Relaxed structures: amorphous Zn78W17Ge5 oxide

A learned potential made each cell by melting and quenching, and DFT then relaxed it at 0 K.

A cell of the glass, with its volume free (Ge2O57W7Zn32), relaxed in r2SCAN+rVV10:
98
Lattice="10.7471 0 0 0 10.7471 0 0 0 10.7471" pbc="T T T"
O 1.736 7.041 0.031
O 9.822 7.049 0.007
O 4.178 8.222 0.102
O 2.202 10.057 0.076
O 8.431 4.273 0.211
O 4.815 2.401 0.608
Zn 5.892 7.6 0.6
W 3.046 2.564 0.672
O 5.521 5.435 0.702
O 6.618 0.314 0.766
O 2.784 4.342 0.866
O 9.54 9.903 1.024
Zn 1.148 5.534 1.173
O 9.828 2.275 1.289
Zn 2.744 8.299 1.374
Zn 7.257 5.036 1.599
O 7.499 7.064 1.626
Zn 9.266 8.029 1.673
O 2.115 1.704 1.929
Zn 4.19 5.299 2.138
Zn 9.497 0.587 2.402
O 4.459 0.271 2.512
O 10.653 5.139 2.529
W 6.253 0.315 2.572
O 2.581 6.283 2.714
Zn 9.739 3.465 2.82
O 7.745 1.39 2.978
O 4.843 7.193 2.985
Zn 2.343 0.163 3.092
O 2.356 8.947 3.095
O 6.788 9.449 3.059
O 4.346 3.562 3.26
O 8.006 4.488 3.264
Zn 6.685 7.519 3.38
O 9.682 7.868 3.52
O 0.259 0.048 3.559
Zn 9.137 5.994 3.922
Zn 1.098 5.516 3.992
Zn 0.563 8.841 4.027
W 3.446 7.357 4.279
O 5.795 0.973 4.535
O 9.813 2.74 4.641
O 1.925 3.804 4.629
W 3.477 2.949 4.697
O 3.035 1.16 4.806
Zn 7.88 3.336 4.836
O 1.694 7.155 4.947
O 7.546 7.013 4.999
Zn 10.16 0.863 5.099
O 4 8.785 5.198
O 3.995 5.981 5.288
Zn 8.806 8.625 5.3
O 8.457 10.501 5.285
O 10.295 5.488 5.458
Zn 4.377 10.6 5.479
Ge 7.013 0.589 5.779
Zn 0.081 3.682 5.976
O 10.673 8.742 5.98
O 7.204 4.714 6.145
O 4.33 3.398 6.182
O 7.654 2.082 6.426
Zn 0.344 6.924 6.459
O 5.907 10.358 6.746
W 7.202 6.447 6.867
O 10.611 0.883 6.988
Zn 4.212 5.175 7.039
O 7.965 8.108 7.208
O 1.298 3.447 7.365
O 5.533 6.672 7.402
Zn 0.488 9.845 7.377
Zn 7.313 3.557 7.797
O 2.293 0.028 8.018
Zn 9.044 1.167 8.024
Zn 1.219 1.77 8.233
Zn 6.726 9.397 8.228
O 0.667 6.421 8.29
O 7.976 5.697 8.374
O 3.149 8.282 8.425
O 9.03 3.075 8.681
Zn 1.635 4.719 8.684
O 5.953 2.996 8.939
O 3.587 5.113 8.872
O 7.69 0.264 8.976
O 0.198 9.122 9.17
W 3.204 9.842 9.285
O 4.819 10.566 9.326
Zn 3.552 6.804 9.7
Ge 0.395 7.46 9.673
Zn 6.102 1.31 9.807
O 10.565 1.443 9.758
O 2.515 2.126 9.796
Zn 8.145 6.765 9.915
O 7.056 8.368 9.905
Zn 5.146 4.257 10.008
O 0.427 4.275 10.294
W 9.752 3.171 10.382
Zn 8.02 9.967 10.592
Zn 0.254 10.533 10.629

A cell of the glass, with its volume free (Ge2O57W7Zn32), relaxed in r2SCAN+rVV10:
98
Lattice="10.5468 0 0 0 10.5468 0 0 0 10.5468" pbc="T T T"
O 8.41 6.647 0.097
Zn 1.586 3.153 0.18
W 7.702 1.985 0.375
Zn 10.004 5.291 0.647
O 7.029 9.239 0.774
O 9.693 9.078 0.904
O 6.098 2.249 1.008
O 5.224 5.602 1.041
O 0.555 6.953 1.127
O 3.566 7.896 1.07
Zn 3.153 9.849 1.186
Zn 4.203 1.932 1.488
Zn 7.368 7.356 1.611
O 8.799 1.388 1.691
O 1.569 2.526 2.012
Zn 8.316 10.04 2.067
O 9.778 4.242 2.152
O 2.757 5.627 2.212
W 4.264 6.627 2.189
O 4.125 0.258 2.517
W 0.158 8.142 2.5
O 1.613 9.205 2.461
Zn 10.303 2.485 2.653
O 5.914 7.475 2.737
Zn 2.416 3.94 2.945
O 8.888 7.174 2.925
O 4.228 2.998 3.147
O 7.006 4.205 3.148
Zn 8.699 5.206 3.321
O 9.818 9.575 3.476
Zn 5.263 9.473 3.57
O 7.16 9.849 3.632
O 4.728 5.412 3.909
O 0.807 7.181 3.934
O 3.882 7.934 3.864
Zn 3.788 1.243 4.239
W 5.68 3.757 4.221
O 9.616 1.788 4.405
Zn 2.256 8.564 4.4
Zn 7.866 0.883 4.526
Zn 8.256 8.379 4.464
O 6.281 2.027 4.635
Zn 0.337 0.355 4.717
O 1.669 4.453 4.734
O 1.945 1.686 4.962
Zn 5.121 6.965 5.071
O 9.14 4.936 5.204
Zn 10.453 6.329 5.385
O 4.483 10.403 5.445
O 6.846 7.458 5.645
O 4.004 3.021 5.666
O 1.377 9.616 5.67
Zn 9.43 3.13 5.817
W 2.146 3.257 5.944
O 6.259 4.445 5.87
O 9.387 7.88 6.119
Zn 7.693 5.823 6.237
O 7.829 0.054 6.316
Zn 5.899 0.755 6.534
O 4.232 6.38 6.713
Zn 3.088 9.984 6.714
O 0.63 3.007 6.928
Zn 7.576 8.732 6.932
O 1.02 6.072 6.979
Zn 0.289 8.674 7.106
Zn 4.855 3.928 7.266
O 8.701 2.566 7.54
O 2.858 4.312 7.467
O 2.497 8.186 7.608
W 2.734 6.367 7.664
Zn 8.751 0.631 7.888
O 5.626 2.149 7.883
O 5.915 9.691 7.884
O 8.277 5.476 8.039
O 2.665 0.781 8.088
O 10.474 10.287 8.149
Zn 7.204 3.522 8.247
Zn 10.139 5.764 8.369
Zn 10.208 3.026 8.696
O 5.736 4.701 8.869
O 8.056 8.81 8.908
Ge 1.283 0.31 9.127
Zn 4.235 1.539 9.054
O 0.082 7.593 9.056
Zn 6.921 6.137 9.336
O 2.956 6.145 9.454
O 7.562 0.739 9.624
O 5.627 7.648 9.637
O 0.412 4.515 9.703
W 6.113 9.349 9.673
O 0.544 1.716 9.862
Ge 9.259 8.146 10.015
O 8.276 3.472 10.154
Zn 4.339 4.61 10.185
O 4.74 10.442 10.201
Zn 1.89 7.65 10.341
O 1.894 9.653 10.251
O 3.538 2.855 10.417

A cell of the glass, with its volume free (Ge2O57W7Zn32), relaxed in r2SCAN+rVV10:
98
Lattice="10.6422 0 0 0 10.6422 0 0 0 10.6422" pbc="T T T"
Zn 4.063 0.798 0.074
O 7.332 8.241 0.237
Zn 9.922 2.93 0.34
Zn 2.352 4.073 0.303
O 8.072 3.058 0.589
Zn 5.355 8.235 0.626
Zn 1.799 7.332 0.671
O 7.438 0.151 0.815
O 4.622 9.887 1.171
O 0.624 3.835 1.323
W 0.375 0.027 1.373
O 8.819 6.421 1.492
O 1.665 9.061 1.546
O 9.753 9.432 1.566
O 9.909 1.434 1.723
O 6.111 3.766 1.791
Zn 6.953 5.611 1.897
O 5.343 6.895 2.034
O 4.406 1.46 2.058
O 3.18 3.995 2.131
Zn 6.056 0.169 2.235
Zn 10.208 5.251 2.223
Zn 8.587 8.144 2.302
O 1.754 0.851 2.372
Zn 8.091 2.526 2.509
Ge 4.652 3.092 2.507
O 1.24 6.363 2.493
Zn 3.164 10.012 2.575
Zn 1.568 2.745 2.675
O 7.031 8.831 3.214
Zn 1.203 8.04 3.365
O 7.044 1.265 3.542
O 9.167 3.948 3.483
Zn 2.532 5.328 3.525
O 4.385 8.873 3.679
O 6.863 5.983 3.815
W 5.737 7.668 3.775
O 9.897 8.044 3.974
O 4.771 3.167 4.262
O 1.932 9.367 4.381
O 1.584 3.639 4.495
O 10.193 0.845 4.572
Zn 10.309 2.737 4.61
O 3.931 6.147 4.562
Zn 8.36 0.534 4.802
Zn 5.44 4.926 4.781
Zn 8.35 4.727 5.125
Zn 5.852 1.743 5.301
Zn 3.582 9.608 5.419
Zn 1.01 0.069 5.476
Zn 3.02 2.716 5.545
O 5.974 7.674 5.576
W 9.459 8.057 5.716
O 2.708 0.839 5.8
O 8.175 9.291 5.931
O 5.203 10.576 5.933
O 9.017 6.392 6.105
O 6.741 4.66 6.155
O 9.649 3.511 6.32
O 7.509 1.343 6.372
Zn 3.309 6.536 6.408
Zn 0.625 4.407 6.571
O 0.158 8.61 6.73
O 4.578 2.54 6.788
Zn 6.74 10.209 6.94
O 1.542 5.935 6.96
Zn 6.405 6.458 6.987
O 3.38 8.426 7.029
Zn 4.036 0.789 7.313
O 1.869 2.963 7.473
Zn 5.538 3.927 7.532
Zn 8.562 2.419 7.576
O 4.671 5.698 7.6
O 0.738 0.464 7.721
O 7.571 6.998 8.374
O 7.18 3.464 8.645
Zn 0.197 9.46 8.633
Zn 1.047 6.424 8.708
Ge 3.25 8.831 8.72
W 1.31 1.862 8.752
O 6.43 9.845 8.812
O 3.4 10.599 8.946
O 8.608 0.871 9.009
O 10.475 2.789 9.151
O 1.629 8.306 9.295
Zn 4.106 5.934 9.414
O 9.204 8.863 9.469
O 9.972 6.279 9.625
O 4.325 7.843 9.694
W 7.853 10.148 9.858
W 8.293 6.845 9.982
O 2.534 2.23 10.119
O 4.851 4.306 10.137
O 5.704 1.803 10.227
O 2.279 5.82 10.191
O 0.65 0.307 10.26
W 6.447 3.404 10.312
O 7.191 5.456 10.452

A cell of the glass, with its volume free (Ge2O57W7Zn32), relaxed in r2SCAN+rVV10:
98
Lattice="11.0484 0 0 0 11.0484 0 0 0 11.0484" pbc="T T T"
O 10.127 2.512 0.264
O 5.895 6.035 0.449
Zn 8.923 6.742 0.586
O 10.818 7.184 0.685
O 3.126 10.542 0.932
Zn 7.084 4.257 0.969
Zn 2.771 8.637 1.058
O 8.915 4.935 1.216
O 6.678 9.721 1.208
Zn 4.427 2.107 1.38
Zn 4.446 5.289 1.39
Zn 6.238 7.767 1.424
Zn 7.503 0.882 1.563
W 9.872 3.401 1.702
O 0.451 4.374 1.825
Zn 1.043 6.224 1.78
O 5.471 3.735 1.881
O 4.463 8.186 2.053
O 8.118 2.708 2.155
O 8.003 7.42 2.189
Zn 4.911 10.222 2.191
Zn 2.084 0.242 2.299
O 5.708 1.027 2.331
O 2.888 5.491 2.327
O 9.036 10.992 2.262
O 1.622 7.928 2.541
Zn 8.577 9.199 2.5
O 2.843 2.032 2.916
Zn 2.03 3.782 2.871
O 10.575 2.292 3.143
O 0.564 10.74 3.215
Zn 3.314 7.195 3.322
Zn 6.253 2.679 3.408
Ge 10.138 0.619 3.472
Zn 8.805 6.69 3.848
Zn 0.503 8.816 3.758
O 3.698 10.658 3.802
O 9.875 5.012 4.007
O 9.651 8.484 4.088
Ge 3.568 1.288 4.412
O 7.263 3.727 4.661
O 1.449 4.298 4.658
O 4.89 2.308 4.875
O 9.452 0.343 5.039
O 7.368 6.479 5.134
O 3.216 7.848 5.058
W 10.901 4.503 5.416
Zn 2.808 9.787 5.412
O 2.456 0.86 5.704
O 0.95 9.137 5.739
Zn 9.976 9.509 5.824
O 5.25 5.281 6.022
W 7.108 4.774 6.065
Zn 4.604 7.121 6.113
O 10.787 2.924 6.278
O 0.276 5.966 6.419
Zn 1.64 7.406 6.414
Zn 7.447 7.808 6.534
O 8.938 4.879 6.562
O 5.771 8.604 6.621
Zn 9.787 1.341 6.717
O 5.326 0.331 6.836
Zn 5.205 2.311 6.823
O 9.154 8.181 7.144
O 6.722 3.472 7.347
Zn 2.269 1.681 7.418
Zn 3.827 4.886 7.398
O 3.103 6.587 7.444
O 3.482 9.446 7.527
O 10.218 10.677 7.485
Zn 9.638 6.37 7.573
O 3.529 3.068 7.662
Zn 0.981 10.156 7.834
O 6.95 6.147 7.855
W 5.231 9.956 7.859
O 8.575 1.844 8.138
O 1.054 8.281 8.37
Zn 8.936 9.669 8.5
O 7.04 9.902 8.641
O 1.835 0.5 8.778
Zn 3.108 7.844 8.894
O 5.614 1.957 8.977
W 7.33 2.375 9.278
O 4.88 5.005 9.307
O 10.534 6.235 9.253
O 5.138 7.789 9.275
W 6.188 6.35 9.513
Zn 4.15 3.222 9.584
O 4.731 10.496 9.591
O 7.423 4.016 10.037
W 0.194 7.711 9.964
O 10.076 9.059 9.993
Zn 3.063 0.421 10.231
O 7.726 7.093 10.187
Zn 6.517 10.327 10.486
O 7.494 1.159 10.642
O 2.072 7.687 10.581
O 3.348 2.244 10.931

A cell of the glass, with its volume free (Ge2O57W7Zn32), relaxed in r2SCAN+rVV10:
98
Lattice="10.8323 0 0 0 10.8323 0 0 0 10.8323" pbc="T T T"
O 3.071 0.198 0.387
O 7.433 10.379 0.386
O 10.547 0.191 0.464
Zn 8.97 3.518 0.538
O 9.377 8.105 0.543
Zn 6.29 1.086 0.822
O 8.336 5.4 0.76
O 4.067 7.649 0.959
Zn 1.336 4.539 1.136
Zn 0.064 9.287 1.177
O 7.845 2.159 1.251
O 2.723 3.166 1.318
Zn 3.246 9.476 1.557
O 10.468 3.935 1.768
O 4.843 1.682 2.036
Zn 7.85 9.398 2.007
O 5.501 5.214 2.219
W 5.225 6.974 2.204
O 6.855 7.717 2.207
O 2.161 5.87 2.357
O 1.641 8.704 2.543
Zn 9.221 5.259 2.618
O 9.629 9.488 2.843
O 4.749 9.881 2.786
W 3.299 2.303 2.855
O 10.364 6.762 3.022
O 1.572 1.634 3.107
Zn 7.908 2.101 3.21
O 7.192 10.806 3.242
Zn 0.047 2.822 3.324
W 1.26 7.091 3.281
O 8.056 4.159 3.684
O 4.426 7.276 3.749
Zn 6.054 4.076 3.842
W 5.513 0.25 3.948
O 9.628 1.436 3.889
O 3.594 3.662 3.938
O 3.654 0.925 4.21
Ge 9.779 10.554 4.191
O 6.133 2.074 4.251
O 0.16 4.256 4.613
Zn 1.774 0.73 4.955
O 1.649 7.159 5.02
O 0.508 10.132 5.013
Zn 9.257 4.537 5.203
Zn 5.258 6.78 5.422
O 7.17 7.479 5.38
O 5.383 4.823 5.533
O 5.53 10.322 5.548
O 8.728 10.22 5.629
Zn 3.846 3.53 5.991
O 2.025 2.198 6.115
Zn 0.476 8.496 6.08
Zn 1.089 3.891 6.241
O 9.824 7.186 6.305
O 8.372 5.131 6.706
O 4.318 7.782 6.683
O 9.523 1.715 6.916
W 8.057 7.201 6.876
Zn 6.516 4.614 7.015
O 2.702 4.785 7.03
Zn 4.425 9.664 6.983
Zn 2.802 6.738 7.102
W 9.14 0.042 7.338
O 4.521 2.15 7.305
Zn 2.634 1.437 7.736
O 1.195 7.687 7.706
O 10.756 4.298 7.769
O 8.104 8.811 7.774
Zn 0.028 6.181 7.9
O 6.645 6.436 7.868
Zn 8.996 3.374 8.04
O 10.66 10.195 7.961
O 2.857 10.363 8.028
O 7.018 3.232 8.246
O 8.029 0.402 8.711
Ge 5.489 2.54 8.713
Zn 5.192 7.435 8.677
Zn 1.411 9.254 8.84
O 5.309 9.375 8.778
Zn 3.128 4.734 8.974
O 9.199 6.524 8.997
O 3.573 6.613 9.099
Zn 0.583 3.499 9.424
O 1.978 2.126 9.459
Zn 7.036 9.646 9.49
O 4.565 3.703 9.691
Zn 4.047 10.418 9.694
O 9.648 2.698 9.794
O 5.339 1.223 9.903
O 1.502 5.158 10.164
O 6.805 7.577 10.262
Zn 2.37 7.034 10.493
Zn 1.284 0.763 10.627
W 8.407 6.887 10.559
Zn 8.901 0.914 10.724
Zn 3.614 2.249 10.68
O 1.463 8.688 10.675

A cell of the glass, with its volume free (Ge2O57W7Zn32), relaxed in r2SCAN+rVV10:
98
Lattice="10.8218 0 0 0 10.8218 0 0 0 10.8218" pbc="T T T"
O 8.598 6.02 0.074
O 8.389 8.95 0.056
O 8.703 0.632 0.255
O 0.798 7.509 0.56
O 0.879 4.944 0.681
O 3.792 4.078 0.803
O 6.714 2.336 0.898
O 4.201 1.274 0.991
O 5.225 9.594 0.986
Zn 10.683 3.437 1.294
Zn 4.952 5.577 1.273
O 1.122 2.073 1.401
O 3.505 6.931 1.586
W 8.641 9.507 1.722
Zn 2.93 2.51 1.903
W 3.941 8.672 1.882
Zn 5.723 0.591 1.956
Zn 8.274 6 1.953
O 10.321 9.96 2.049
Zn 1.38 6.23 2.088
O 9.495 4.587 2.47
O 6.418 5.865 2.491
O 2.592 9.629 2.529
O 7.555 10.72 2.531
O 8.324 7.97 2.66
Zn 0.897 1.142 2.981
Zn 0.807 9.106 3.315
O 0.475 7.31 3.392
O 4.931 8.463 3.388
O 2.079 5.028 3.509
O 2.757 1.79 3.804
Zn 6.715 7.486 3.816
O 5.621 0.844 3.911
O 10.233 2.242 3.865
Ge 9.285 3.693 3.958
Zn 6.41 4.594 3.991
O 7.625 3.105 4.093
O 4.569 4.145 4.226
Zn 7.48 1.152 4.345
O 0.781 10.654 4.48
Zn 4.451 2.213 4.608
Zn 5.309 9.943 4.779
W 3.102 5.036 4.967
Zn 10.672 6.76 5.054
Zn 2.46 0.432 5.217
O 6.895 6.015 5.203
O 9.759 4.782 5.285
Zn 10.39 0.986 5.387
O 6.662 8.754 5.383
O 3.897 6.553 5.517
O 8.551 0.481 5.824
O 1.323 5.82 6.029
O 3.934 10.359 6.03
O 2.696 3.724 6.123
Zn 8.35 9.322 6.117
Zn 0.638 3.993 6.225
O 9.383 7.621 6.172
Zn 5.714 7.071 6.278
O 5.352 2.31 6.428
Zn 8.313 5.574 6.421
O 10.726 2.357 6.772
O 7.728 3.586 7.05
O 2.205 1.19 7.138
Zn 8.828 1.891 7.326
Zn 4.189 1.037 7.547
Zn 3.728 9.151 7.521
O 5.311 4.975 7.61
Zn 1.675 6.498 7.713
W 6.037 3.376 7.78
O 5.219 7.919 7.902
Zn 9.293 7.681 8.129
O 2.069 8.448 8.068
O 7.896 6.279 8.233
O 8.223 9.387 8.178
W 1.108 1.743 8.519
Zn 6.37 9.398 8.573
O 10.211 1.109 8.805
O 7.416 1.647 8.77
O 4.768 10.45 8.778
O 4.794 2.526 8.922
O 1.363 3.473 8.928
O 0.085 6.983 8.91
Zn 4.486 6.533 9.004
O 2.662 6.266 9.394
Zn 9.326 10.271 9.519
O 6.902 3.946 9.616
O 2.085 0.922 9.736
Ge 7.313 5.685 9.769
O 0.309 9.639 9.813
W 1.449 8.318 9.897
Zn 2.365 4.573 10.337
Zn 3.766 0.019 10.409
O 5.8 6.318 10.401
W 8 2.158 10.459
Zn 10.457 5.952 10.49
O 9.346 3.299 10.619
O 2.949 9.004 10.719
Zn 4.951 2.78 10.801
